Relaxed structures from a DFT study of these cases:
- interstitial Cu in NiSi2 (Fm-3m)
- Cu on Ni's site in NiSi2 (Fm-3m)
- Cu on Si's site in NiSi2 (Fm-3m)

They can include metastable forms and reference structures, such as a clean host or a free molecule. Learned potentials proposed many of the starting structures, and made any amorphous part.

A periodic cell (CuNi64Si128), relaxed in r2SCAN:
193
Lattice="0 10.7726 10.7726 10.7726 0 10.7726 10.7726 10.7726 0" pbc="T T T"
Si 1.283 1.283 1.283
Si 4.103 4.103 1.283
Si 6.74 6.74 1.345
Si 9.419 9.419 1.345
Cu 2.693 2.693 2.693
Ni 8.077 5.388 2.693
Ni 5.388 8.077 2.693
Ni 10.771 8.082 2.693
Ni 8.082 10.771 2.693
Si 6.74 4.044 4.044
Si 4.044 6.74 4.044
Si 6.74 6.74 4.042
Si 9.426 6.733 4.041
Si 6.733 9.426 4.041
Si 9.419 9.419 4.042
Si 12.115 9.419 4.044
Si 9.419 12.115 4.044
Si 4.103 1.283 4.103
Si 1.283 4.103 4.103
Si 4.103 4.103 4.103
Si 12.056 12.056 4.103
Ni 8.077 2.693 5.388
Ni 5.415 5.415 5.415
Ni 10.772 5.387 5.387
Ni 2.693 8.077 5.388
Ni 8.079 8.079 5.389
Ni 13.466 8.082 5.388
Ni 10.744 10.744 5.415
Ni 5.387 10.772 5.387
Ni 8.082 13.466 5.388
Ni 13.466 13.466 5.39
Si 6.74 1.345 6.74
Si 4.044 4.044 6.74
Si 6.74 4.042 6.74
Si 9.426 4.041 6.733
Si 1.345 6.74 6.74
Si 4.042 6.74 6.74
Si 6.744 6.744 6.744
Si 9.427 6.732 6.732
Si 12.118 6.733 6.733
Si 4.041 9.426 6.733
Si 6.732 9.427 6.732
Si 9.415 9.415 6.744
Si 12.117 9.419 6.74
Si 14.814 9.419 6.74
Si 6.733 12.118 6.733
Si 9.419 12.117 6.74
Si 12.115 12.115 6.74
Si 14.816 12.115 6.74
Si 9.419 14.814 6.74
Si 12.115 14.816 6.74
Ni 5.388 2.693 8.077
Ni 10.771 2.693 8.082
Ni 2.693 5.388 8.077
Ni 8.079 5.389 8.079
Ni 13.466 5.388 8.082
Ni 5.389 8.079 8.079
Ni 10.77 8.079 8.079
Ni 2.693 10.771 8.082
Ni 8.079 10.77 8.079
Ni 13.466 10.771 8.077
Ni 5.388 13.466 8.082
Ni 10.771 13.466 8.077
Si 9.419 1.345 9.419
Si 6.733 4.041 9.426
Si 9.419 4.042 9.419
Si 12.115 4.044 9.419
Si 4.041 6.733 9.426
Si 6.732 6.732 9.427
Si 9.415 6.744 9.415
Si 12.117 6.74 9.419
Si 14.814 6.74 9.419
Si 1.345 9.419 9.419
Si 4.042 9.419 9.419
Si 6.744 9.415 9.415
Si 9.427 9.427 9.427
Si 12.118 9.426 9.426
Si 14.814 9.426 9.426
Si 17.505 9.427 9.427
Si 4.044 12.115 9.419
Si 6.74 12.117 9.419
Si 9.426 12.118 9.426
Si 12.119 12.119 9.428
Si 14.812 12.119 9.428
Si 17.506 12.118 9.426
Si 6.74 14.814 9.419
Si 9.426 14.814 9.426
Si 12.119 14.812 9.428
Si 14.812 14.812 9.428
Si 9.427 17.505 9.427
Si 12.118 17.506 9.426
Ni 10.744 5.415 10.744
Ni 5.415 10.744 10.744
Ni 8.082 2.693 10.771
Ni 5.387 5.387 10.772
Ni 2.693 8.082 10.771
Ni 8.079 8.079 10.77
Ni 13.466 8.077 10.771
Ni 10.772 10.772 10.772
Ni 16.16 10.772 10.772
Ni 8.077 13.466 10.771
Ni 13.466 13.466 10.773
Ni 10.772 16.16 10.772
Si 9.419 4.044 12.115
Si 12.056 4.103 12.056
Si 6.733 6.733 12.118
Si 9.419 6.74 12.117
Si 12.115 6.74 12.115
Si 14.816 6.74 12.115
Si 4.044 9.419 12.115
Si 6.74 9.419 12.117
Si 9.426 9.426 12.118
Si 12.119 9.428 12.119
Si 14.812 9.428 12.119
Si 17.506 9.426 12.118
Si 4.103 12.056 12.056
Si 6.74 12.115 12.115
Si 9.428 12.119 12.119
Si 12.12 12.12 12.12
Si 14.811 12.12 12.12
Si 17.504 12.119 12.119
Si 20.191 12.115 12.115
Si 6.74 14.816 12.115
Si 9.428 14.812 12.119
Si 12.12 14.811 12.12
Si 14.811 14.811 12.12
Si 17.504 14.812 12.119
Si 9.426 17.506 12.118
Si 12.119 17.504 12.119
Si 14.812 17.504 12.119
Si 12.115 20.191 12.115
Ni 8.082 5.388 13.466
Ni 13.466 5.39 13.466
Ni 5.388 8.082 13.466
Ni 10.771 8.077 13.466
Ni 8.077 10.771 13.466
Ni 13.466 10.773 13.466
Ni 5.39 13.466 13.466
Ni 10.773 13.466 13.466
Ni 16.158 13.466 13.466
Ni 21.542 13.466 13.466
Ni 13.466 16.158 13.466
Ni 13.466 21.542 13.466
Si 9.419 6.74 14.814
Si 12.115 6.74 14.816
Si 6.74 9.419 14.814
Si 9.426 9.426 14.814
Si 12.119 9.428 14.812
Si 14.812 9.428 14.812
Si 6.74 12.115 14.816
Si 9.428 12.119 14.812
Si 12.12 12.12 14.811
Si 14.811 12.12 14.811
Si 17.504 12.119 14.812
Si 9.428 14.812 14.812
Si 12.12 14.811 14.811
Si 14.811 14.811 14.811
Si 17.504 14.812 14.812
Si 20.191 14.816 14.816
Si 12.119 17.504 14.812
Si 14.812 17.504 14.812
Si 17.506 17.506 14.814
Si 14.816 20.191 14.816
Ni 10.772 10.772 16.16
Ni 13.466 13.466 16.158
Ni 16.16 16.16 16.16
Ni 21.517 16.187 16.187
Ni 18.852 18.852 16.162
Ni 16.187 21.517 16.187
Si 9.427 9.427 17.505
Si 12.118 9.426 17.506
Si 9.426 12.118 17.506
Si 12.119 12.119 17.504
Si 14.812 12.119 17.504
Si 12.119 14.812 17.504
Si 14.812 14.812 17.504
Si 17.506 14.814 17.506
Si 14.814 17.506 17.506
Si 17.505 17.505 17.505
Si 20.188 17.517 17.517
Si 17.517 20.188 17.517
Ni 18.852 16.162 18.852
Ni 16.162 18.852 18.852
Ni 21.543 18.852 18.852
Ni 18.852 21.543 18.852
Si 12.115 12.115 20.191
Si 14.816 14.816 20.191
Si 17.517 17.517 20.188
Si 20.188 20.188 20.188
Ni 13.466 13.466 21.542
Ni 16.187 16.187 21.517
Ni 18.852 18.852 21.543
Ni 21.517 21.517 21.517

A periodic cell (CuNi63Si128), relaxed in r2SCAN:
192
Lattice="0 10.7726 10.7726 10.7726 0 10.7726 10.7726 10.7726 0" pbc="T T T"
Cu 0 0 0
Ni 2.701 2.701 0
Ni 5.386 5.386 0
Ni 8.072 8.072 0
Si 4.043 4.043 1.348
Si 6.73 6.73 1.348
Si 1.373 1.373 1.373
Si 9.4 9.4 1.373
Ni 2.701 0 2.701
Ni 0 2.701 2.701
Ni 5.388 2.694 2.694
Ni 2.694 5.388 2.694
Ni 8.078 5.385 2.694
Ni 5.385 8.078 2.694
Ni 10.773 8.072 2.701
Ni 8.072 10.773 2.701
Si 4.043 1.348 4.043
Si 1.348 4.043 4.043
Si 4.04 4.04 4.04
Si 6.732 4.04 4.04
Si 4.04 6.732 4.04
Si 6.733 6.733 4.04
Si 9.424 6.73 4.043
Si 6.73 9.424 4.043
Si 9.426 9.426 4.048
Si 12.12 9.426 4.048
Si 9.426 12.12 4.048
Si 12.12 12.12 4.048
Ni 5.386 0 5.386
Ni 2.694 2.694 5.388
Ni 8.078 2.694 5.385
Ni 0 5.386 5.386
Ni 5.386 5.386 5.386
Ni 10.773 5.386 5.386
Ni 2.694 8.078 5.385
Ni 8.078 8.078 5.388
Ni 13.467 8.078 5.388
Ni 5.386 10.773 5.386
Ni 10.773 10.773 5.393
Ni 8.078 13.467 5.388
Si 6.73 1.348 6.73
Si 4.04 4.04 6.732
Si 6.733 4.04 6.733
Si 9.424 4.043 6.73
Si 1.348 6.73 6.73
Si 4.04 6.733 6.733
Si 6.732 6.732 6.732
Si 9.426 6.733 6.733
Si 12.119 6.733 6.733
Si 4.043 9.424 6.73
Si 6.733 9.426 6.733
Si 9.425 9.425 6.734
Si 12.12 9.425 6.734
Si 14.813 9.426 6.733
Si 6.733 12.119 6.733
Si 9.425 12.12 6.734
Si 12.12 12.12 6.734
Si 14.813 12.119 6.733
Si 9.426 14.813 6.733
Si 12.119 14.813 6.733
Ni 8.072 0 8.072
Ni 5.385 2.694 8.078
Ni 10.773 2.701 8.072
Ni 2.694 5.385 8.078
Ni 8.078 5.388 8.078
Ni 13.467 5.388 8.078
Ni 0 8.072 8.072
Ni 5.388 8.078 8.078
Ni 10.773 8.08 8.08
Ni 16.157 8.078 8.078
Ni 2.701 10.773 8.072
Ni 8.08 10.773 8.08
Ni 13.466 10.773 8.08
Ni 5.388 13.467 8.078
Ni 10.773 13.466 8.08
Ni 8.078 16.157 8.078
Si 9.4 1.373 9.4
Si 6.73 4.043 9.424
Si 9.426 4.048 9.426
Si 12.12 4.048 9.426
Si 4.043 6.73 9.424
Si 6.733 6.733 9.426
Si 9.425 6.734 9.425
Si 12.12 6.734 9.425
Si 14.813 6.733 9.426
Si 1.373 9.4 9.4
Si 4.048 9.426 9.426
Si 6.734 9.425 9.425
Si 9.426 9.426 9.426
Si 12.119 9.426 9.426
Si 14.811 9.425 9.425
Si 17.497 9.426 9.426
Si 4.048 12.12 9.426
Si 6.734 12.12 9.425
Si 9.426 12.119 9.426
Si 12.119 12.119 9.426
Si 14.811 12.12 9.425
Si 17.497 12.12 9.426
Si 6.733 14.813 9.426
Si 9.425 14.811 9.425
Si 12.12 14.811 9.425
Si 14.813 14.813 9.426
Si 9.426 17.497 9.426
Si 12.12 17.497 9.426
Ni 8.072 2.701 10.773
Ni 5.386 5.386 10.773
Ni 10.773 5.393 10.773
Ni 2.701 8.072 10.773
Ni 8.08 8.08 10.773
Ni 13.466 8.08 10.773
Ni 5.393 10.773 10.773
Ni 10.773 10.773 10.773
Ni 16.152 10.773 10.773
Ni 8.08 13.466 10.773
Ni 13.466 13.466 10.773
Ni 10.773 16.152 10.773
Si 9.426 4.048 12.12
Si 12.12 4.048 12.12
Si 6.733 6.733 12.119
Si 9.425 6.734 12.12
Si 12.12 6.734 12.12
Si 14.813 6.733 12.119
Si 4.048 9.426 12.12
Si 6.734 9.425 12.12
Si 9.426 9.426 12.119
Si 12.119 9.426 12.119
Si 14.811 9.425 12.12
Si 17.497 9.426 12.12
Si 4.048 12.12 12.12
Si 6.734 12.12 12.12
Si 9.426 12.119 12.119
Si 12.119 12.119 12.119
Si 14.811 12.12 12.12
Si 17.497 12.12 12.12
Si 20.172 12.146 12.146
Si 6.733 14.813 12.119
Si 9.425 14.811 12.12
Si 12.12 14.811 12.12
Si 14.813 14.813 12.119
Si 17.503 14.815 12.121
Si 9.426 17.497 12.12
Si 12.12 17.497 12.12
Si 14.815 17.503 12.121
Si 12.146 20.172 12.146
Ni 8.078 5.388 13.467
Ni 5.388 8.078 13.467
Ni 10.773 8.08 13.466
Ni 8.08 10.773 13.466
Ni 13.466 10.773 13.466
Ni 10.773 13.466 13.466
Ni 16.157 13.467 13.467
Ni 13.467 16.157 13.467
Si 9.426 6.733 14.813
Si 12.119 6.733 14.813
Si 6.733 9.426 14.813
Si 9.425 9.425 14.811
Si 12.12 9.425 14.811
Si 14.813 9.426 14.813
Si 6.733 12.119 14.813
Si 9.425 12.12 14.811
Si 12.12 12.12 14.811
Si 14.813 12.119 14.813
Si 17.503 12.121 14.815
Si 9.426 14.813 14.813
Si 12.119 14.813 14.813
Si 14.813 14.813 14.813
Si 17.505 14.813 14.813
Si 20.197 14.815 14.815
Si 12.121 17.503 14.815
Si 14.813 17.505 14.813
Si 17.505 17.505 14.813
Si 14.815 20.197 14.815
Ni 8.078 8.078 16.157
Ni 10.773 10.773 16.152
Ni 13.467 13.467 16.157
Ni 16.159 16.159 16.159
Si 9.426 9.426 17.497
Si 12.12 9.426 17.497
Si 9.426 12.12 17.497
Si 12.12 12.12 17.497
Si 14.815 12.121 17.503
Si 12.121 14.815 17.503
Si 14.813 14.813 17.505
Si 17.505 14.813 17.505
Si 14.813 17.505 17.505
Si 17.505 17.505 17.505
Si 20.197 17.503 17.503
Si 17.503 20.197 17.503
Si 12.146 12.146 20.172
Si 14.815 14.815 20.197
Si 17.503 17.503 20.197
Si 20.172 20.172 20.172

A periodic cell (CuNi64Si127), relaxed in r2SCAN:
192
Lattice="0 10.7726 10.7726 10.7726 0 10.7726 10.7726 10.7726 0" pbc="T T T"
Ni 5.398 5.398 -0.001
Ni 8.068 8.068 -0.001
Cu 1.347 1.347 1.347
Si 4.043 4.043 1.339
Si 6.733 6.733 1.349
Si 9.423 9.423 1.339
Ni 5.377 2.691 2.691
Ni 2.691 5.377 2.691
Ni 8.078 5.387 2.693
Ni 5.387 8.078 2.693
Ni 10.774 8.088 2.691
Ni 8.088 10.774 2.691
Si 12.119 12.119 3.944
Si 4.043 1.339 4.043
Si 1.339 4.043 4.043
Si 4.034 4.034 4.034
Si 6.729 4.037 4.037
Si 4.037 6.729 4.037
Si 6.733 6.733 4.041
Si 9.428 6.737 4.037
Si 6.737 9.428 4.037
Si 9.432 9.432 4.034
Si 12.126 9.423 4.043
Si 9.423 12.126 4.043
Ni 5.398 -0.001 5.398
Ni 2.691 2.691 5.377
Ni 8.078 2.693 5.387
Ni -0.001 5.398 5.398
Ni 5.385 5.385 5.385
Ni 10.772 5.387 5.387
Ni 2.693 8.078 5.387
Ni 8.081 8.081 5.385
Ni 13.467 8.068 5.398
Ni 5.387 10.772 5.387
Ni 10.774 10.774 5.377
Ni 8.068 13.467 5.398
Si 6.733 1.349 6.733
Si 4.037 4.037 6.729
Si 6.733 4.041 6.733
Si 9.428 4.037 6.737
Si 1.349 6.733 6.733
Si 4.041 6.733 6.733
Si 6.733 6.733 6.733
Si 9.425 6.733 6.733
Si 12.117 6.733 6.733
Si 4.037 9.428 6.737
Si 6.733 9.425 6.733
Si 9.428 9.428 6.729
Si 12.118 9.427 6.725
Si 14.814 9.425 6.731
Si 6.733 12.117 6.733
Si 9.427 12.118 6.725
Si 12.119 12.119 6.704
Si 14.812 12.121 6.725
Si 9.425 14.814 6.731
Si 12.121 14.812 6.725
Ni 8.068 -0.001 8.068
Ni 5.387 2.693 8.078
Ni 10.774 2.691 8.088
Ni 2.693 5.387 8.078
Ni 8.081 5.385 8.081
Ni 13.467 5.398 8.068
Ni -0.001 8.068 8.068
Ni 5.385 8.081 8.081
Ni 10.772 8.078 8.078
Ni 2.691 10.774 8.088
Ni 8.078 10.772 8.078
Ni 13.465 10.773 8.072
Ni 5.398 13.467 8.068
Ni 10.773 13.465 8.072
Si 9.423 1.339 9.423
Si 6.737 4.037 9.428
Si 9.432 4.034 9.432
Si 12.126 4.043 9.423
Si 4.037 6.737 9.428
Si 6.733 6.733 9.425
Si 9.428 6.729 9.428
Si 12.118 6.725 9.427
Si 14.814 6.731 9.425
Si 1.339 9.423 9.423
Si 4.034 9.432 9.432
Si 6.729 9.428 9.428
Si 9.425 9.425 9.425
Si 12.12 9.425 9.425
Si 14.811 9.427 9.427
Si 17.507 9.425 9.425
Si 4.043 12.126 9.423
Si 6.725 12.118 9.427
Si 9.425 12.12 9.425
Si 12.119 12.119 9.419
Si 14.814 12.118 9.425
Si 17.513 12.121 9.427
Si 6.731 14.814 9.425
Si 9.427 14.811 9.427
Si 12.118 14.814 9.425
Si 14.814 14.814 9.425
Si 9.425 17.507 9.425
Si 12.121 17.513 9.427
Ni 8.088 2.691 10.774
Ni 5.387 5.387 10.772
Ni 10.774 5.377 10.774
Ni 2.691 8.088 10.774
Ni 8.078 8.078 10.772
Ni 13.465 8.072 10.773
Ni 5.377 10.774 10.774
Ni 10.772 10.772 10.772
Ni 16.166 10.773 10.773
Ni 8.072 13.465 10.773
Ni 13.466 13.466 10.772
Ni 10.773 16.166 10.773
Si 12.119 3.944 12.119
Si 9.423 4.043 12.126
Si 6.733 6.733 12.117
Si 9.427 6.725 12.118
Si 12.119 6.704 12.119
Si 14.812 6.725 12.121
Si 4.043 9.423 12.126
Si 6.725 9.427 12.118
Si 9.425 9.425 12.12
Si 12.119 9.419 12.119
Si 14.814 9.425 12.118
Si 17.513 9.427 12.121
Si 3.944 12.119 12.119
Si 6.704 12.119 12.119
Si 9.419 12.119 12.119
Si 12.119 12.119 12.119
Si 14.82 12.119 12.119
Si 17.534 12.119 12.119
Si 20.294 12.119 12.119
Si 6.725 14.812 12.121
Si 9.425 14.814 12.118
Si 12.119 14.82 12.119
Si 14.814 14.814 12.12
Si 17.513 14.812 12.118
Si 9.427 17.513 12.121
Si 12.119 17.534 12.119
Si 14.812 17.513 12.118
Si 12.119 20.294 12.119
Ni 8.068 5.398 13.467
Ni 5.398 8.068 13.467
Ni 10.773 8.072 13.465
Ni 8.072 10.773 13.465
Ni 13.466 10.772 13.466
Ni 10.772 13.466 13.466
Ni 16.166 13.465 13.465
Ni 21.47 13.541 13.541
Ni 13.465 16.166 13.465
Ni 13.541 21.47 13.541
Si 9.425 6.731 14.814
Si 12.121 6.725 14.812
Si 6.731 9.425 14.814
Si 9.427 9.427 14.811
Si 12.118 9.425 14.814
Si 14.814 9.425 14.814
Si 6.725 12.121 14.812
Si 9.425 12.118 14.814
Si 12.119 12.119 14.82
Si 14.814 12.12 14.814
Si 17.513 12.118 14.812
Si 9.425 14.814 14.814
Si 12.12 14.814 14.814
Si 14.811 14.811 14.811
Si 17.507 14.814 14.814
Si 20.172 14.839 14.839
Si 12.118 17.513 14.812
Si 14.814 17.507 14.814
Si 17.506 17.506 14.814
Si 14.839 20.172 14.839
Ni 10.773 10.773 16.166
Ni 13.465 13.465 16.166
Ni 16.16 16.16 16.16
Ni 18.851 18.851 16.16
Si 9.425 9.425 17.507
Si 12.121 9.427 17.513
Si 9.427 12.121 17.513
Si 12.119 12.119 17.534
Si 14.812 12.118 17.513
Si 12.118 14.812 17.513
Si 14.814 14.814 17.507
Si 17.506 14.814 17.506
Si 14.814 17.506 17.506
Si 17.506 17.506 17.506
Si 20.197 17.506 17.506
Si 17.506 20.197 17.506
Ni 18.851 16.16 18.851
Ni 16.16 18.851 18.851
Si 14.839 14.839 20.172
Si 17.506 17.506 20.197
Si 20.172 20.172 20.172
Si 12.119 12.119 20.294
Ni 13.541 13.541 21.47
Ni 21.47 21.47 21.47
